Relaxed point defects in La3Mg2Sb3O14 (R-3m)

Each is one defect in a periodic cell, named by the atoms that it adds and removes. Nearby atoms may have rearranged, and its site needn't be the most stable one. Unless it was free, the lattice is the bulk crystal's, which may come from another functional.

One interstitial Mg atom (La12Mg9O56Sb12, charge +2), loosely relaxed in r2SCAN:
89
Lattice="0 8.657 5.9152 7.4972 -4.3285 5.9152 7.4972 4.3285 -5.9152" pbc="T T T"
O 7.424 4.343 -3.993
Mg 3.741 2.214 -2.909
O 5.361 3.069 -1.921
O 9.614 3.081 -1.938
O 7.454 6.798 -1.923
O 8.95 5.198 -0.367
O 7.513 2.557 -0.335
O 5.934 5.173 -0.331
Mg 7.82 0.286 0.007
Mg 14.567 0.267 -0.025
Sb 1.85 3.192 -0.006
Sb 5.635 3.188 0.006
Sb 9.379 3.266 -0.019
Mg 3.708 5.87 -0.038
Mg 10.796 6.294 -0.016
Sb 7.424 6.505 -0.007
Sb 9.418 9.683 0.029
O 2.306 1.293 0.348
O 5.239 1.272 0.348
O 9.749 1.313 0.339
O 11.24 3.988 0.288
O 9.002 7.734 0.35
O 5.975 7.857 0.347
O 12.708 1.335 0.35
O 3.748 3.848 0.352
O 7.549 10.311 0.419
O 5.212 9.799 1.837
O 3.751 -0.336 1.908
O 11.24 -0.323 1.911
O 1.595 3.385 1.909
O 5.888 3.383 1.923
O 9.128 3.415 1.901
O 13.357 3.42 1.913
O 7.461 6.166 1.905
O 11.188 6.441 1.936
O 3.749 6.619 1.879
O 9.67 9.866 1.937
O 7.519 0.036 1.961
La 1.852 1.045 2.868
Mg 7.499 4.295 2.932
La 9.395 7.591 2.932
La 7.494 10.843 2.912
Mg 3.748 -2.163 2.956
La 5.613 1.076 2.974
La 9.365 1.097 2.963
La 13.105 1.098 2.968
La 3.745 4.282 3.005
La 11.239 4.31 2.988
La 1.703 7.464 3.182
La 5.775 7.453 3.165
O 3.681 2.145 3.939
O 9.04 5.298 3.949
O 13.446 5.303 3.939
O 5.354 -1.257 3.992
O 9.61 -1.256 3.985
O 11.242 2.127 3.984
O 7.563 2.496 3.998
O 1.589 5.182 4.029
O 5.912 5.185 4.018
O 7.541 8.706 3.962
O 3.747 8.928 3.954
O 11.249 8.937 3.999
O 6.192 0.807 5.48
O 11.251 5.015 5.459
O 2.331 7.264 5.542
O 5.175 7.264 5.527
O 7.475 -1.813 5.59
O 9.107 0.861 5.589
O 3.761 4.692 5.551
O 9.661 7.432 5.582
O 12.848 7.444 5.591
Sb 9.262 5.489 5.845
Sb 13.226 5.492 5.836
Sb 5.621 -1.037 5.906
Sb 7.59 2.18 5.912
Sb 5.603 5.361 5.938
Sb 3.762 8.623 5.9
Sb 11.243 8.654 5.914
O 6.151 3.496 6.335
O 9.073 3.52 6.266
O 7.456 6.055 6.318
Mg 11.233 4.165 7.222
O 7.555 1.818 7.824
O 9.773 5.479 7.76
O 5.311 5.555 7.841
Mg 7.497 -0.035 8.844
La 5.573 3.235 8.759
La 7.463 6.516 8.833
O 7.409 4.36 9.854

One interstitial Sb atom (La12Mg8O56Sb13, charge +5), loosely relaxed in r2SCAN:
89
Lattice="0 8.657 5.9152 7.4972 -4.3285 5.9152 7.4972 4.3285 -5.9152" pbc="T T T"
O 7.48 4.369 -3.973
La 7.57 2.22 -2.977
Mg 7.484 8.563 -2.998
O 5.394 3.123 -1.925
O 9.627 3.091 -1.928
O 7.438 6.822 -1.886
O 8.948 5.197 -0.387
O 7.508 2.561 -0.327
O 5.903 5.215 -0.289
Mg 3.757 5.867 -0.113
Sb 5.823 9.827 -0.125
Sb 11.25 0.015 -0.007
Mg 7.817 0.395 0.013
Mg 14.694 0.412 0.015
Sb 1.861 3.219 0
Sb 5.64 3.213 -0.001
Sb 9.375 3.282 -0.013
Mg 11.228 6.171 -0.017
Sb 7.45 6.492 0.018
Sb 9.428 9.651 0.062
O 2.278 1.259 0.208
O 5.211 1.258 0.21
O 9.746 1.317 0.325
O 12.754 1.317 0.323
O 11.247 3.974 0.303
O 3.751 3.87 0.356
O 8.914 7.783 0.445
O 7.579 10.403 0.4
O 6.019 7.924 0.476
Sb 3.726 8.652 1.651
O 3.75 6.743 1.782
O 5.194 9.919 1.835
O 3.748 -0.305 1.913
O 11.248 -0.256 1.906
O 7.518 0.042 1.942
O 1.626 3.348 1.92
O 5.875 3.347 1.919
O 9.129 3.407 1.903
O 13.365 3.406 1.903
O 7.482 6.094 1.919
O 11.245 6.431 1.944
O 9.692 9.898 1.949
La 7.425 -2.106 2.938
La 1.867 1.062 2.93
La 5.632 1.064 2.931
Mg 7.51 4.239 2.916
La 11.247 4.288 2.949
La 9.461 7.607 2.896
La 13.029 7.607 2.894
Mg 3.749 -2.137 2.976
La 9.358 1.129 2.961
La 13.138 1.126 2.959
La 3.751 4.222 3.04
Mg 11.245 -1.846 3.093
La 1.497 7.327 3.288
La 5.99 7.339 3.268
O 3.732 8.814 3.682
O 3.749 2.159 3.934
O 9.07 5.267 3.917
O 13.422 5.268 3.916
O 5.366 -1.236 3.988
O 9.602 -1.198 3.991
O 11.249 2.148 3.954
O 7.567 2.503 4.035
O 7.597 8.715 3.98
O 11.249 8.971 3.999
O 1.571 5.119 4.063
O 5.926 5.128 4.058
O 6.056 0.87 5.527
O 2.361 7.243 5.524
O 5.124 7.245 5.508
O 9.718 7.384 5.546
O 12.766 7.37 5.55
O 7.489 -1.759 5.588
O 9.101 0.895 5.63
O 3.75 4.647 5.568
O 11.244 4.841 5.667
Sb 9.165 5.514 5.787
Sb 5.62 -1.043 5.903
Sb 7.55 2.168 5.937
Sb 3.745 8.6 5.913
Sb 5.566 5.331 5.972
O 7.411 6.093 6.309
O 6.097 3.468 6.365
O 8.988 3.612 6.412
O 9.792 5.628 7.746
O 7.514 1.764 7.835
O 5.303 5.575 7.86
O 7.395 4.389 9.9

One interstitial Sb atom (La12Mg8O56Sb13, charge +3), loosely relaxed in r2SCAN:
89
Lattice="0 8.657 5.9152 7.4972 -4.3285 5.9152 7.4972 4.3285 -5.9152" pbc="T T T"
O 7.41 4.339 -4.002
La 7.509 2.194 -2.99
O 5.387 3.103 -1.921
O 9.622 3.086 -1.938
O 7.436 6.806 -1.906
O 8.936 5.195 -0.359
O 7.519 2.563 -0.349
O 5.91 5.185 -0.309
Sb 11.233 0.03 -0.018
Mg 14.566 0.301 -0.035
Mg 7.696 0.377 0.007
Sb 1.836 3.169 -0.004
Sb 5.646 3.18 0.009
Sb 9.381 3.269 -0.02
Mg 3.713 5.736 -0.033
Mg 10.787 6.245 0.004
Sb 7.417 6.503 -0.001
Sb 9.447 9.661 0.045
O 5.306 1.235 0.305
O 2.283 1.259 0.322
O 9.729 1.318 0.329
O 12.704 1.347 0.348
O 3.747 3.744 0.325
O 11.24 3.986 0.306
O 8.984 7.733 0.38
O 6.023 7.961 0.381
O 7.605 10.404 0.393
Sb 3.75 8.578 1.435
O 5.221 10.03 1.759
O 3.763 -0.327 1.894
O 11.236 -0.278 1.896
O 1.576 3.344 1.906
O 5.905 3.345 1.921
O 9.128 3.412 1.898
O 13.357 3.425 1.912
O 7.451 6.147 1.903
O 3.716 6.179 1.922
O 9.674 9.878 1.944
O 7.517 0.035 1.965
O 11.182 6.434 1.952
La 7.444 -2.137 2.938
La 1.85 1.025 2.861
Mg 0.003 4.263 2.913
Mg 7.5 4.263 2.915
La 9.396 7.625 2.922
Mg 3.749 -2.145 2.957
La 5.611 1.058 2.987
La 9.357 1.107 2.961
La 13.113 1.116 2.972
La 3.74 4.193 3.029
La 11.237 4.292 2.963
Mg 11.24 -1.952 3.074
La 1.675 7.343 3.228
La 5.801 7.334 3.194
O 9.037 5.3 3.906
O 13.451 5.314 3.894
O 3.757 8.985 3.936
O 5.35 -1.253 3.995
O 9.583 -1.237 3.984
O 3.674 2.031 3.978
O 11.24 2.132 4.017
O 7.587 2.508 4.017
O 5.942 5.135 4.048
O 7.499 8.694 3.954
O 11.247 8.971 3.985
O 1.562 5.13 4.063
O 6.2 0.807 5.488
O 11.26 5.053 5.497
O 2.394 7.226 5.522
O 5.156 7.239 5.512
O 9.673 7.448 5.515
O 12.855 7.487 5.523
O 7.465 -1.825 5.585
O 9.116 0.855 5.597
O 3.766 4.628 5.582
Sb 9.17 5.566 5.778
Sb 13.331 5.585 5.766
Sb 5.62 -1.033 5.907
Sb 7.602 2.169 5.919
Sb 3.775 8.634 5.889
Sb 5.584 5.34 5.952
O 9.064 3.607 6.302
O 7.416 6.102 6.319
O 6.178 3.496 6.354
O 9.79 5.674 7.69
O 7.569 1.8 7.822
O 5.303 5.564 7.847
La 5.565 3.261 8.741
O 7.437 4.342 9.842

One interstitial Sb atom (La12Mg8O56Sb13, charge +4, atomic moments summing to 0.9 μB), loosely relaxed in r2SCAN:
89
Lattice="0 8.657 5.9152 7.4972 -4.3285 5.9152 7.4972 4.3285 -5.9152" pbc="T T T"
O 7.428 4.342 -4
La 7.53 2.207 -2.986
Mg 7.496 8.588 -3.003
O 5.379 3.095 -1.927
O 9.621 3.089 -1.946
O 7.431 6.813 -1.904
O 8.941 5.2 -0.375
O 7.516 2.578 -0.346
O 5.899 5.187 -0.313
Mg 3.732 5.757 -0.122
Sb 5.818 9.874 -0.139
Sb 11.233 0.022 -0.01
Mg 14.551 0.323 -0.016
Mg 7.696 0.412 0.023
Sb 5.641 3.183 0.002
Sb 9.385 3.274 -0.026
Mg 10.779 6.296 -0.015
Sb 7.416 6.493 -0.001
Sb 9.446 9.647 0.054
O 5.299 1.233 0.269
O 2.301 1.266 0.291
O 9.724 1.313 0.322
O 12.703 1.344 0.347
O 3.747 3.784 0.342
O 11.242 3.994 0.291
O 8.978 7.727 0.383
O 5.987 7.928 0.398
O 7.59 10.36 0.411
Sb 3.726 8.516 1.461
O 3.747 6.429 1.809
O 5.182 9.923 1.79
O 3.765 -0.313 1.898
O 11.234 -0.29 1.899
O 5.884 3.35 1.921
O 1.597 3.354 1.906
O 9.128 3.413 1.89
O 13.358 3.425 1.907
O 7.45 6.137 1.905
O 11.183 6.443 1.935
O 7.499 0.043 1.965
O 9.68 9.871 1.95
La 7.419 -2.117 2.939
La 1.853 1.035 2.854
La 9.353 1.108 2.945
Mg 7.502 4.258 2.912
La 11.238 4.294 2.936
La 9.419 7.62 2.929
Mg 3.749 -2.144 2.958
La 5.614 1.07 2.99
La 13.117 1.114 2.957
La 3.736 4.221 3.015
Mg 11.237 -1.961 3.069
La 1.587 7.379 3.301
La 5.885 7.363 3.251
O 3.675 2.126 3.946
O 9.041 5.292 3.909
O 13.442 5.309 3.9
O 3.747 8.913 3.881
O 5.35 -1.249 3.992
O 9.586 -1.238 3.979
O 11.242 2.138 3.962
O 7.597 2.517 4.026
O 5.923 5.136 4.044
O 7.539 8.714 3.98
O 11.252 8.959 3.993
O 1.579 5.136 4.061
O 6.206 0.808 5.479
O 11.259 4.964 5.537
O 2.383 7.222 5.547
O 5.155 7.23 5.524
O 9.701 7.411 5.53
O 7.469 -1.819 5.591
O 9.134 0.863 5.599
O 3.765 4.612 5.577
O 12.84 7.45 5.563
Sb 9.175 5.542 5.781
Sb 9.336 -1.151 5.904
Sb 5.62 -1.03 5.904
Sb 7.61 2.158 5.924
Sb 3.776 8.62 5.888
Sb 5.584 5.326 5.958
O 9.098 3.591 6.326
O 7.422 6.086 6.324
O 6.2 3.497 6.368
O 9.809 5.605 7.714
O 7.578 1.794 7.829
O 5.298 5.559 7.848
La 5.541 3.258 8.747
O 7.392 4.365 9.871

One interstitial Sb atom (La12Mg8O56Sb13, charge +2, atomic moments summing to 0.9 μB), loosely relaxed in r2SCAN:
89
Lattice="0 8.657 5.9152 7.4972 -4.3285 5.9152 7.4972 4.3285 -5.9152" pbc="T T T"
O 7.407 4.341 -4.002
O 5.388 3.107 -1.918
O 9.621 3.083 -1.945
O 7.439 6.796 -1.917
O 7.52 2.558 -0.35
O 8.937 5.188 -0.368
O 5.904 5.178 -0.301
Sb 11.231 0.032 -0.019
Mg 14.559 0.303 -0.04
Mg 7.701 0.365 -0.001
Sb 1.835 3.169 0
Sb 5.648 3.177 0.012
Sb 9.384 3.267 -0.022
Mg 3.717 5.751 -0.007
Mg 10.771 6.264 0.004
Sb 7.421 6.497 0.001
O 5.311 1.228 0.305
O 2.287 1.258 0.324
O 9.728 1.328 0.333
O 3.747 3.74 0.33
O 11.241 3.991 0.305
O 12.701 1.359 0.35
O 9.004 7.723 0.374
O 6.052 7.94 0.402
O 7.63 10.409 0.405
O 5.214 10.048 1.802
O 3.766 -0.333 1.89
O 11.236 -0.26 1.916
O 1.575 3.335 1.914
O 5.909 3.333 1.927
O 9.13 3.411 1.9
O 13.356 3.42 1.915
O 7.464 6.13 1.911
O 11.183 6.439 1.947
O 9.682 9.876 1.947
O 7.52 0.034 1.962
O 3.723 6.152 1.959
La 7.454 -2.14 2.935
La 1.847 1.014 2.859
Mg -0.001 4.259 2.909
Mg 7.502 4.258 2.912
La 9.398 7.623 2.927
La 7.497 10.844 2.922
Mg 3.749 -2.151 2.955
La 5.619 1.049 2.988
La 9.357 1.111 2.965
La 13.109 1.118 2.975
La 3.739 4.18 3.033
La 11.238 4.31 2.973
Mg 11.239 -1.935 3.089
La 1.696 7.33 3.195
La 5.78 7.313 3.16
O 13.455 5.319 3.849
O 9.023 5.307 3.866
O 7.484 8.688 3.942
O 3.755 9.002 3.936
O 5.352 -1.256 3.99
O 9.578 -1.23 3.986
O 3.677 2.012 3.979
O 11.24 2.141 4.032
O 7.581 2.5 4.01
O 5.94 5.125 4.044
O 11.244 8.975 3.972
O 1.562 5.123 4.059
O 6.207 0.799 5.482
O 11.254 5.09 5.497
O 2.403 7.222 5.505
O 5.147 7.233 5.49
O 9.651 7.475 5.521
O 12.87 7.513 5.528
O 7.465 -1.836 5.587
O 9.123 0.85 5.606
O 3.767 4.611 5.58
Sb 13.354 5.586 5.747
Sb 9.145 5.567 5.76
Sb 5.619 -1.033 5.907
Sb 7.602 2.168 5.922
Sb 3.777 8.63 5.881
Sb 1.957 5.331 5.959
Sb 5.578 5.339 5.95
O 9.035 3.588 6.317
O 7.39 6.119 6.326
O 6.168 3.494 6.355
Sb 11.251 4.332 7.353
O 9.789 5.691 7.729
O 7.561 1.787 7.828
O 5.298 5.565 7.848
La 5.561 3.262 8.747
O 7.451 4.34 9.835

O in place of one La atom (La11Mg8O57Sb12, charge +1, atomic moments summing to 1.7 μB), loosely relaxed in r2SCAN:
88
Lattice="0 8.657 5.9152 7.4972 -4.3285 5.9152 7.4972 4.3285 -5.9152" pbc="T T T"
O 7.475 4.383 -3.972
O 5.349 3.07 -1.943
O 9.59 3.114 -1.935
O 7.543 6.857 -1.906
O 6.252 5.055 -0.478
O 7.501 2.466 -0.364
O 9.141 5.249 -0.288
Mg 11.335 5.791 -0.136
Mg 7.95 0.311 -0.038
Sb 5.621 3.215 -0.029
Sb 9.347 3.255 -0.013
Sb 7.517 6.496 0.002
Sb 9.337 9.719 -0.017
O 7.387 10.226 0.242
O 2.167 1.284 0.319
O 9.762 1.315 0.335
O 12.765 1.255 0.289
O 11.246 3.814 0.273
O 5.88 7.727 0.271
O 5.136 1.319 0.385
O 3.761 3.85 0.364
O 8.947 7.806 0.456
O 13.575 3.338 1.836
O 3.697 -0.323 1.914
O 11.266 -0.289 1.917
O 7.628 0.118 1.935
O 1.631 3.401 1.889
O 5.899 3.414 1.889
O 8.902 3.376 1.868
O 7.435 6.196 1.919
O 9.59 9.916 1.901
O 3.741 6.548 2.016
O 5.318 9.871 1.963
O 11.583 5.87 2.373
La 7.561 -2.06 2.871
La 1.872 1.102 2.946
La 5.632 1.1 2.86
Mg 0.099 4.297 2.87
La 3.761 4.321 2.949
La 7.478 10.845 2.866
Mg 11.193 10.837 2.934
Mg 11.227 -2.146 2.971
La 13.103 1.145 2.982
La 9.408 1.283 3.032
Mg 7.44 4.351 2.975
O 12.1 4.795 3.024
La 9.338 7.472 2.991
La 1.863 7.583 2.995
La 5.622 7.573 3.058
O 13.27 5.196 3.827
O 5.373 -1.226 3.945
O 3.778 2.097 3.909
O 7.614 8.651 3.914
O 9.655 -1.204 3.971
O 7.415 2.509 4.033
O 1.565 5.23 3.978
O 5.864 5.236 4.012
O 8.915 5.333 4.033
O 3.705 8.983 4.007
O 11.196 8.952 3.989
O 11.24 2.046 4.138
O 7.511 -1.766 5.535
O 8.821 0.813 5.517
O 3.701 4.818 5.517
O 12.578 7.206 5.451
O 5.141 7.313 5.531
O 5.877 0.87 5.602
O 11.176 4.711 5.646
O 2.18 7.348 5.551
O 9.663 7.393 5.605
Mg 7.676 -3.85 5.915
Sb 5.625 -1.13 5.865
Sb 9.399 -1.053 5.885
Sb 7.42 2.169 5.949
Sb 5.556 5.398 5.928
Sb 9.298 5.404 5.907
Sb 3.696 8.636 5.915
Sb 11.235 8.63 5.92
Mg 11.151 2.69 5.991
Sb 13.004 5.349 5.976
O 8.996 3.425 6.266
O 5.948 3.467 6.366
O 7.431 5.943 6.368
O 5.274 5.584 7.85
O 9.633 5.574 7.821
O 7.457 1.864 7.871
La 5.685 3.45 8.938
O 7.491 4.43 9.875

O in place of one La atom (La11Mg8O57Sb12, charge -1, atomic moments summing to 1.7 μB), loosely relaxed in r2SCAN:
88
Lattice="0 8.657 5.9152 7.4972 -4.3285 5.9152 7.4972 4.3285 -5.9152" pbc="T T T"
O 7.42 4.301 -3.945
La 7.53 2.115 -2.872
O 5.322 3.087 -1.936
O 9.652 3.12 -1.928
O 7.521 6.805 -1.936
O 6.065 5.167 -0.469
O 7.494 2.729 -0.43
O 9.072 5.268 -0.332
Sb 3.766 0.032 -0.003
Sb 11.234 0.028 -0.024
Sb 5.607 3.272 -0.018
Sb 9.371 3.287 -0.004
Mg 11.252 5.933 -0.039
Sb 7.469 6.492 -0.018
Sb 5.643 9.74 0.006
O 12.753 1.305 0.318
O 9.792 1.354 0.347
O 11.251 3.912 0.261
O 5.884 7.753 0.337
O 5.216 1.35 0.388
O 2.318 1.354 0.388
O 3.752 3.877 0.384
O 8.757 7.928 0.436
O 7.499 10.508 0.358
O 11.239 6.664 1.754
O 3.757 -0.327 1.908
O 11.245 -0.269 1.907
O 8.904 3.33 1.868
O 13.572 3.315 1.873
O 1.611 3.43 1.904
O 5.885 3.432 1.91
O 7.445 6.145 1.893
O 5.403 9.886 1.936
O 9.651 9.924 1.93
O 7.552 -0.043 1.961
O 3.738 6.56 2.082
La 1.87 1.08 2.88
La 5.63 1.078 2.896
La 9.323 1.115 2.869
La 13.15 1.121 2.891
La 9.44 7.41 2.872
La 13.044 7.401 2.862
La 7.461 -2.222 3.048
Mg 11.248 -2.152 2.959
Mg 0.028 4.322 2.957
La 3.744 4.33 2.965
Mg 7.467 4.328 2.964
La 1.829 7.578 3.048
La 5.655 7.572 3.026
Mg 11.245 10.808 2.954
O 11.23 3.105 3.259
O 3.75 2.107 3.906
O 5.345 -1.223 3.992
O 9.671 -1.241 3.972
O 7.477 2.477 3.979
O 1.599 5.252 4.018
O 5.892 5.256 4.019
O 7.557 8.59 3.964
O 11.238 8.931 3.978
O 3.763 8.998 3.996
O 8.935 5.289 4.06
O 13.557 5.282 4.054
O 11.226 2.206 4.257
O 8.933 0.836 5.445
O 7.51 -1.614 5.488
O 3.746 4.861 5.517
O 2.303 7.365 5.54
O 5.933 0.925 5.583
O 5.282 7.391 5.573
O 9.712 7.379 5.611
O 12.744 7.366 5.6
O 11.246 4.83 5.706
Sb 5.632 -1.058 5.913
Sb 9.395 -1.058 5.892
Sb 7.53 2.159 5.896
Sb 1.883 5.444 5.936
Sb 5.608 5.43 5.938
Sb 9.355 5.417 5.929
Mg 7.656 8.204 5.913
Mg 14.644 8.285 5.924
Mg 11.231 2.868 6.149
O 9.105 3.429 6.254
O 6.215 3.579 6.339
O 7.49 6.139 6.287
O 7.546 1.816 7.808
O 5.336 5.58 7.847
O 9.6 5.555 7.858
O 7.411 4.261 9.892

O in place of one La atom (La11Mg8O57Sb12, charge -3), loosely relaxed in r2SCAN:
88
Lattice="0 8.657 5.9152 7.4972 -4.3285 5.9152 7.4972 4.3285 -5.9152" pbc="T T T"
O 7.416 4.379 -3.969
La 7.497 2.183 -2.984
O 5.329 3.049 -1.936
O 9.604 3.126 -1.927
O 7.547 6.848 -1.913
O 6.259 5.047 -0.473
O 7.49 2.513 -0.407
O 9.097 5.271 -0.326
Sb 3.746 0.004 -0.001
Sb 11.245 0.007 0
Mg 14.559 0.093 -0.021
Mg 7.923 0.154 -0.025
Sb 5.619 3.218 -0.029
Sb 9.345 3.276 0.007
Mg 11.246 5.925 -0.02
Sb 7.5 6.502 -0.007
Sb 5.656 9.746 -0.021
O 11.246 3.852 0.237
O 9.743 1.305 0.31
O 12.752 1.3 0.307
O 5.891 7.735 0.3
O 2.295 1.313 0.399
O 5.203 1.308 0.399
O 3.75 3.814 0.392
O 8.807 7.907 0.443
O 7.512 10.416 0.407
O 8.867 3.357 1.837
O 13.622 3.354 1.834
O 11.241 6.679 1.76
O 3.744 -0.339 1.917
O 11.246 -0.27 1.919
O 7.576 0.056 1.944
O 1.616 3.428 1.899
O 5.879 3.425 1.898
O 7.438 6.17 1.902
O 5.381 9.879 1.912
O 9.678 9.935 1.92
O 3.744 6.588 2.032
La 7.49 -2.145 2.933
La 1.845 1.094 2.896
La 5.647 1.089 2.9
La 3.745 4.346 2.946
La 9.442 7.413 2.883
La 13.042 7.413 2.882
Mg 11.244 -2.141 2.952
La 9.408 1.252 3.007
La 13.083 1.255 3.001
Mg 7.485 4.344 2.951
La 1.829 7.597 3.035
La 5.663 7.596 3.035
Mg 11.243 10.814 2.955
O 11.242 2.689 3.483
O 3.748 2.118 3.909
O 7.576 8.667 3.93
O 9.664 -1.271 3.979
O 5.381 -1.206 3.986
O 7.445 2.519 4.002
O 5.885 5.248 4.004
O 1.606 5.251 4.003
O 8.907 5.336 4.049
O 13.577 5.333 4.046
O 11.242 8.945 3.996
O 3.747 9.016 3.999
O 11.25 1.585 4.533
O 7.506 -1.796 5.499
O 8.747 0.73 5.45
O 3.743 4.839 5.505
O 5.192 7.346 5.513
O 2.293 7.352 5.516
O 5.898 0.938 5.588
O 9.718 7.395 5.602
O 12.767 7.39 5.599
O 11.243 4.86 5.68
Sb 5.65 -1.058 5.918
Sb 9.374 -1.106 5.888
Sb 7.49 2.173 5.91
Sb 1.881 5.436 5.927
Sb 5.607 5.432 5.928
Sb 9.333 5.423 5.897
Mg 11.24 2.845 6.035
O 9.095 3.411 6.217
O 7.474 6.069 6.331
O 6.17 3.57 6.352
O 7.549 1.843 7.818
O 5.31 5.601 7.836
O 9.61 5.554 7.83
Mg 7.505 0.015 8.865
O 7.413 4.334 9.847

O in place of one La atom (La11Mg8O57Sb12, charge -5), loosely relaxed in r2SCAN:
88
Lattice="0 8.657 5.9152 7.4972 -4.3285 5.9152 7.4972 4.3285 -5.9152" pbc="T T T"
O 7.549 4.268 -3.978
O 9.644 3.08 -1.957
O 7.531 6.791 -1.956
O 5.317 3.078 -1.947
O 7.487 2.726 -0.493
O 6.021 5.214 -0.377
O 9.043 5.217 -0.39
Sb 9.393 3.238 -0.014
Sb 13.1 3.24 -0.017
Sb 5.619 3.275 -0.043
Mg 11.211 6 -0.012
Sb 7.524 6.507 -0.031
Sb 9.353 9.724 0
Mg 7.548 12.481 -0.042
O 11.245 3.968 0.198
O 2.307 1.34 0.347
O 5.195 1.337 0.345
O 8.992 7.799 0.337
O 9.894 1.378 0.37
O 12.591 1.38 0.366
O 3.746 3.877 0.36
O 6.12 7.838 0.385
O 7.52 10.354 0.39
O 8.904 3.351 1.826
O 13.588 3.351 1.824
O 11.242 6.667 1.789
O 11.245 -0.389 1.859
O 3.748 -0.35 1.874
O 7.445 -0.058 1.947
O 1.613 3.403 1.889
O 5.881 3.404 1.89
O 7.508 6.131 1.881
O 3.76 6.38 1.949
O 5.328 9.934 1.878
O 9.674 9.884 1.91
La 13.07 1.189 2.836
La 5.632 7.559 2.842
La 1.844 1.05 2.892
La 5.649 1.051 2.9
La 9.424 1.193 2.853
Mg 7.511 4.317 2.941
Mg 14.978 4.316 2.94
Mg 11.245 10.776 2.948
La 3.746 4.284 2.984
La 9.47 7.368 2.974
La 13.023 7.367 2.967
La 7.491 10.765 2.956
O 3.742 2.091 3.925
O 7.436 8.582 3.882
O 3.749 8.941 3.949
O 5.348 -1.25 3.957
O 9.674 -1.254 3.967
O 11.254 1.867 3.963
O 7.461 2.471 3.959
O 1.604 5.249 3.975
O 5.891 5.251 3.976
O 8.926 5.277 4.049
O 13.56 5.274 4.047
O 11.243 8.939 3.964
O 11.243 6.444 5.046
O 7.506 -1.622 5.424
O 5.959 0.882 5.515
O 8.955 0.875 5.524
O 3.747 4.96 5.452
O 2.197 7.391 5.557
O 5.299 7.39 5.557
O 9.356 7.585 5.717
O 13.132 7.585 5.714
Sb 9.553 5.45 5.84
Sb 12.934 5.453 5.838
Sb 9.368 -1.053 5.871
Sb 7.47 2.177 5.884
Mg 11.314 2.255 5.853
O 11.245 4.259 5.948
Sb 5.638 5.393 5.917
Mg 7.441 8.152 5.882
Sb 11.243 8.499 5.85
Sb 3.749 8.661 5.874
O 6.001 3.471 6.253
O 8.856 3.522 6.309
O 7.47 6.03 6.304
O 7.484 1.798 7.795
O 5.315 5.551 7.826
O 9.665 5.606 7.794
La 9.368 3.224 8.742
Mg 11.244 6.508 8.845
La 7.497 6.43 8.87
O 7.564 4.246 9.788

O in place of one La atom (La11Mg8O57Sb12, charge -2, atomic moments summing to 0.9 μB), loosely relaxed in r2SCAN:
88
Lattice="0 8.657 5.9152 7.4972 -4.3285 5.9152 7.4972 4.3285 -5.9152" pbc="T T T"
O 7.427 4.309 -3.946
La 7.528 2.12 -2.875
O 5.318 3.082 -1.935
O 9.647 3.126 -1.923
O 7.528 6.814 -1.932
O 6.073 5.165 -0.464
O 7.489 2.724 -0.448
O 9.073 5.273 -0.327
Sb 3.764 0.035 -0.004
Sb 11.234 0.03 -0.024
Sb 5.61 3.272 -0.021
Sb 9.365 3.285 0.009
Mg 11.246 5.917 -0.029
Sb 7.469 6.494 -0.018
Sb 5.649 9.741 -0.002
O 9.78 1.343 0.333
O 12.755 1.302 0.31
O 11.251 3.9 0.259
O 5.885 7.752 0.337
O 2.313 1.35 0.389
O 5.217 1.346 0.388
O 3.752 3.872 0.384
O 8.755 7.931 0.437
O 7.506 10.515 0.382
O 11.239 6.672 1.749
O 3.755 -0.323 1.91
O 11.246 -0.274 1.903
O 8.911 3.331 1.867
O 13.579 3.32 1.867
O 1.614 3.433 1.902
O 5.882 3.435 1.908
O 7.438 6.144 1.891
O 5.4 9.883 1.93
O 9.658 9.93 1.931
O 7.547 -0.031 1.962
O 3.739 6.561 2.065
La 1.864 1.086 2.887
La 5.632 1.089 2.9
La 9.353 1.147 2.871
La 13.128 1.153 2.892
La 9.435 7.39 2.875
La 13.048 7.382 2.867
La 7.464 -2.215 3.042
Mg 11.248 -2.147 2.958
Mg 0.006 4.327 2.96
La 3.744 4.322 2.963
Mg 7.491 4.33 2.963
La 1.828 7.581 3.039
La 5.659 7.575 3.017
Mg 11.244 10.808 2.96
O 11.235 2.983 3.205
O 3.747 2.106 3.917
O 5.349 -1.215 3.995
O 9.675 -1.246 3.974
O 7.471 2.484 3.983
O 1.603 5.255 4.02
O 5.887 5.256 4.019
O 7.55 8.591 3.971
O 11.238 8.927 3.977
O 3.761 8.998 3.994
O 8.912 5.312 4.07
O 13.575 5.303 4.064
O 11.233 2.117 4.289
O 7.514 -1.619 5.471
O 8.924 0.832 5.45
O 3.744 4.867 5.515
O 2.299 7.371 5.54
O 5.932 0.931 5.587
O 5.274 7.392 5.567
O 9.716 7.382 5.616
O 12.742 7.369 5.605
O 11.246 4.838 5.694
Sb 5.637 -1.058 5.924
Sb 9.393 -1.059 5.89
Sb 7.53 2.163 5.898
Sb 1.878 5.447 5.94
Sb 5.608 5.432 5.94
Sb 9.349 5.417 5.918
Mg 7.674 8.215 5.919
Mg 14.644 8.291 5.929
Mg 11.232 2.879 6.124
O 9.104 3.428 6.255
O 6.218 3.583 6.342
O 7.482 6.147 6.312
O 7.554 1.816 7.807
O 5.326 5.588 7.846
O 9.6 5.553 7.851
O 7.42 4.264 9.897
